Relaxed structures: P212121 Rb2S5(001) on Cmce P(010)

2 cells of Rb2S5(001) on 6 of P(010), with [100] along [100]; the film is strained by +0.2% and −1.4% in the plane and +0.7% along its normal. The learned potential PET-MAD placed the film on the substrate, for up to three pairs of terminations. DFT then relaxed up to 6 Å on each side of the interface, with the rest of the substrate held and the rest of the film rigid, and the same atoms of each slab alone.

The interface (120 P, 24 Rb and 60 S atoms), relaxed in r2SCAN+rVV10:
204
Lattice="6.5743 0 0 0 13.451 0 0 0 64" pbc="T T F"
P 3.279 0.436 6.615
P 6.566 0.436 6.615
P 1.636 1.893 6.622
P 4.923 1.893 6.622
P 3.279 4.92 6.615
P 6.566 4.92 6.615
P 1.636 6.376 6.622
P 4.923 6.376 6.622
P 3.279 9.404 6.615
P 6.566 9.404 6.615
P 1.636 10.86 6.622
P 4.923 10.86 6.622
P 1.636 2.674 8.712
P 4.923 2.674 8.712
P 3.278 4.137 8.707
P 6.565 4.137 8.707
P 1.636 7.158 8.712
P 4.923 7.158 8.712
P 3.278 8.621 8.707
P 6.565 8.621 8.707
P 1.636 11.642 8.712
P 4.923 11.642 8.712
P 3.278 13.105 8.707
P 6.565 13.105 8.707
P 1.644 0.387 11.927
P 4.931 0.387 11.927
P 0 1.855 11.927
P 3.287 1.855 11.927
P 1.644 4.871 11.927
P 4.931 4.871 11.927
P 0 6.339 11.927
P 3.287 6.339 11.927
P 1.644 9.354 11.927
P 4.931 9.354 11.927
P 0 10.822 11.927
P 3.287 10.822 11.927
P 0 2.629 14.038
P 3.287 2.629 14.038
P 1.644 4.097 14.038
P 4.931 4.097 14.038
P 0 7.112 14.038
P 3.287 7.112 14.038
P 1.644 8.58 14.038
P 4.931 8.58 14.038
P 0 11.596 14.038
P 3.287 11.596 14.038
P 1.644 13.064 14.038
P 4.931 13.064 14.038
P 0 0.387 17.257
P 3.287 0.387 17.257
P 1.644 1.855 17.257
P 4.931 1.855 17.257
P 0 4.871 17.257
P 3.287 4.871 17.257
P 1.644 6.339 17.257
P 4.931 6.339 17.257
P 0 9.354 17.257
P 3.287 9.354 17.257
P 1.644 10.822 17.257
P 4.931 10.822 17.257
P 1.644 2.629 19.368
P 4.931 2.629 19.368
P 0 4.097 19.368
P 3.287 4.097 19.368
P 1.644 7.112 19.368
P 4.931 7.112 19.368
P 0 8.58 19.368
P 3.287 8.58 19.368
P 1.644 11.596 19.368
P 4.931 11.596 19.368
P 0 13.064 19.368
P 3.287 13.064 19.368
P 1.644 0.387 22.587
P 4.931 0.387 22.587
P 0 1.855 22.587
P 3.287 1.855 22.587
P 1.644 4.871 22.587
P 4.931 4.871 22.587
P 0 6.339 22.587
P 3.287 6.339 22.587
P 1.644 9.354 22.587
P 4.931 9.354 22.587
P 0 10.822 22.587
P 3.287 10.822 22.587
P 0 2.629 24.698
P 3.287 2.629 24.698
P 1.644 4.097 24.698
P 4.931 4.097 24.698
P 0 7.112 24.698
P 3.287 7.112 24.698
P 1.644 8.58 24.698
P 4.931 8.58 24.698
P 0 11.596 24.698
P 3.287 11.596 24.698
P 1.644 13.064 24.698
P 4.931 13.064 24.698
P 0.015 0.255 27.914
P 3.306 0.274 27.886
P 1.653 1.74 27.88
P 4.956 1.743 27.902
P 0.01 4.759 27.942
P 0.014 9.206 27.904
P 3.297 9.205 27.897
P 1.654 10.682 27.895
P 4.943 10.678 27.891
P 3.302 4.752 27.966
P 1.661 6.226 27.984
P 4.936 6.232 27.981
P 1.652 2.462 30.004
P 4.961 2.455 30.034
P 0.015 3.956 30.035
P 0.011 8.48 30.036
P 3.294 8.517 30.046
P 1.665 11.463 30.012
P 4.942 11.462 30.005
P 0.017 12.932 30.037
P 3.303 12.941 29.996
P 3.307 3.914 30.053
P 1.664 7.021 30.093
P 4.929 7.027 30.09
S 0.427 9.808 32.958
S 0.409 2.675 33.054
Rb 3.632 5.376 33.317
S 3.673 2.003 33.506
S 3.842 8.715 33.528
Rb 3.599 12.043 33.476
S 5.829 8.263 33.708
S 5.586 1.379 33.854
S 0.401 4.497 34.084
S 0.368 11.418 34.281
S 1.432 4.358 35.85
S 1.471 11.053 35.971
Rb 1.579 0.975 36.08
Rb 1.618 7.691 36.079
Rb 4.848 3.219 36.555
Rb 4.901 9.917 36.592
S 4.695 6.559 36.784
S 4.686 13.297 36.781
S 3.633 6.243 38.512
S 3.633 12.968 38.512
S 2.499 2.701 38.966
S 2.499 9.426 38.966
S 0.537 2.124 39.056
S 0.537 8.85 39.056
Rb 0.291 5.482 39.204
Rb 0.291 12.207 39.204
S 3.719 1.194 39.746
S 3.719 7.92 39.746
S 4.461 4.565 41.708
S 4.461 11.29 41.708
Rb 1.321 2.126 42.247
Rb 1.321 8.851 42.247
S 1.068 5.494 42.398
S 1.068 12.22 42.398
S 5.68 6.067 42.495
S 5.68 12.793 42.495
S 4.545 2.878 42.929
S 4.545 9.604 42.929
S 3.502 3.196 44.661
S 3.502 9.921 44.661
Rb 3.294 6.579 44.885
Rb 3.294 13.305 44.885
Rb 0.01 4.33 45.373
Rb 0.01 11.055 45.373
S 0.207 0.992 45.599
S 0.207 7.717 45.599
S 1.269 1.308 47.317
S 1.269 8.034 47.317
S 2.389 4.843 47.776
S 2.389 11.569 47.776
S 4.353 5.42 47.854
S 4.353 12.145 47.854
Rb 4.607 2.061 48.013
Rb 4.607 8.787 48.013
S 1.176 6.357 48.551
S 1.176 13.082 48.551
S 0.43 2.996 50.503
S 0.43 9.722 50.503
Rb 3.576 5.428 51.047
Rb 3.576 12.153 51.047
S 3.829 2.062 51.203
S 3.829 8.787 51.203
S 5.79 1.485 51.282
S 5.79 8.21 51.282
S 0.344 4.669 51.745
S 0.344 11.395 51.745
S 1.426 4.372 53.461
S 1.426 11.098 53.461
Rb 1.596 1.001 53.692
Rb 1.596 7.727 53.692
Rb 4.878 3.222 54.194
Rb 4.878 9.947 54.194
S 4.751 6.572 54.387
S 4.751 13.298 54.387
S 3.667 6.25 56.092
S 3.667 12.975 56.092
S 2.439 2.671 56.546
S 2.439 9.397 56.546
S 0.468 2.197 56.776
Rb 0.355 5.562 56.809
S 0.468 8.922 56.776
Rb 0.355 12.287 56.809
S 3.664 1.204 57.348
S 3.664 7.929 57.348

The strained slab of P212121 Rb2S5(001) alone (24 Rb and 60 S atoms), relaxed in r2SCAN+rVV10:
84
Lattice="6.5743 0 0 0 13.451 0 0 0 38.4" pbc="T T F"
S 0.384 3.034 6.985
S 0.387 9.746 6.987
Rb 3.635 5.351 7.513
Rb 3.64 12.078 7.52
S 3.78 2.016 7.612
S 3.778 8.741 7.611
S 5.767 1.547 7.78
S 5.763 8.267 7.784
S 0.375 4.687 8.27
S 0.379 11.405 8.263
S 1.459 4.328 9.972
S 1.46 11.053 9.97
Rb 1.605 0.963 10.159
Rb 1.607 7.689 10.158
Rb 4.896 3.187 10.647
Rb 4.896 9.912 10.646
S 4.71 6.549 10.866
S 4.71 13.275 10.865
S 3.65 6.245 12.596
S 3.65 12.971 12.596
S 0.553 2.127 13.141
S 2.515 2.703 13.05
S 0.553 8.853 13.141
S 2.515 9.429 13.05
Rb 0.307 5.485 13.288
Rb 0.307 12.21 13.288
S 3.736 1.197 13.83
S 3.736 7.922 13.83
S 4.477 4.568 15.792
S 4.477 11.293 15.792
Rb 1.337 2.129 16.331
Rb 1.337 8.854 16.331
S 1.085 5.497 16.483
S 1.085 12.222 16.483
S 5.696 6.07 16.579
S 5.696 12.796 16.579
S 4.562 2.881 17.013
S 4.562 9.606 17.013
S 3.519 3.198 18.745
S 3.519 9.924 18.745
Rb 3.311 6.582 18.969
Rb 3.311 13.307 18.969
Rb 0.026 4.333 19.457
Rb 0.026 11.058 19.457
S 0.223 0.994 19.683
S 0.223 7.72 19.683
S 1.285 1.311 21.401
S 1.285 8.036 21.401
S 2.406 4.846 21.859
S 4.37 5.423 21.938
S 2.406 11.572 21.859
S 4.37 12.148 21.938
Rb 4.624 2.064 22.096
Rb 4.624 8.789 22.096
S 1.192 6.359 22.635
S 1.192 13.085 22.635
S 0.447 2.999 24.587
S 0.447 9.724 24.587
Rb 3.592 5.431 25.131
Rb 3.592 12.156 25.131
S 3.845 2.065 25.287
S 3.845 8.79 25.287
S 5.807 1.488 25.365
S 5.807 8.213 25.365
S 0.36 4.672 25.829
S 0.36 11.397 25.829
S 1.443 4.375 27.545
S 1.443 11.1 27.545
Rb 1.612 1.004 27.776
Rb 1.612 7.729 27.776
Rb 4.894 3.224 28.278
Rb 4.894 9.95 28.278
S 4.767 6.575 28.471
S 4.767 13.301 28.471
S 3.684 6.253 30.176
S 3.684 12.978 30.176
S 2.455 2.674 30.63
S 2.455 9.4 30.63
S 0.484 2.199 30.86
Rb 0.371 5.564 30.893
S 0.484 8.925 30.86
Rb 0.371 12.29 30.893
S 3.68 1.206 31.432
S 3.68 7.932 31.432
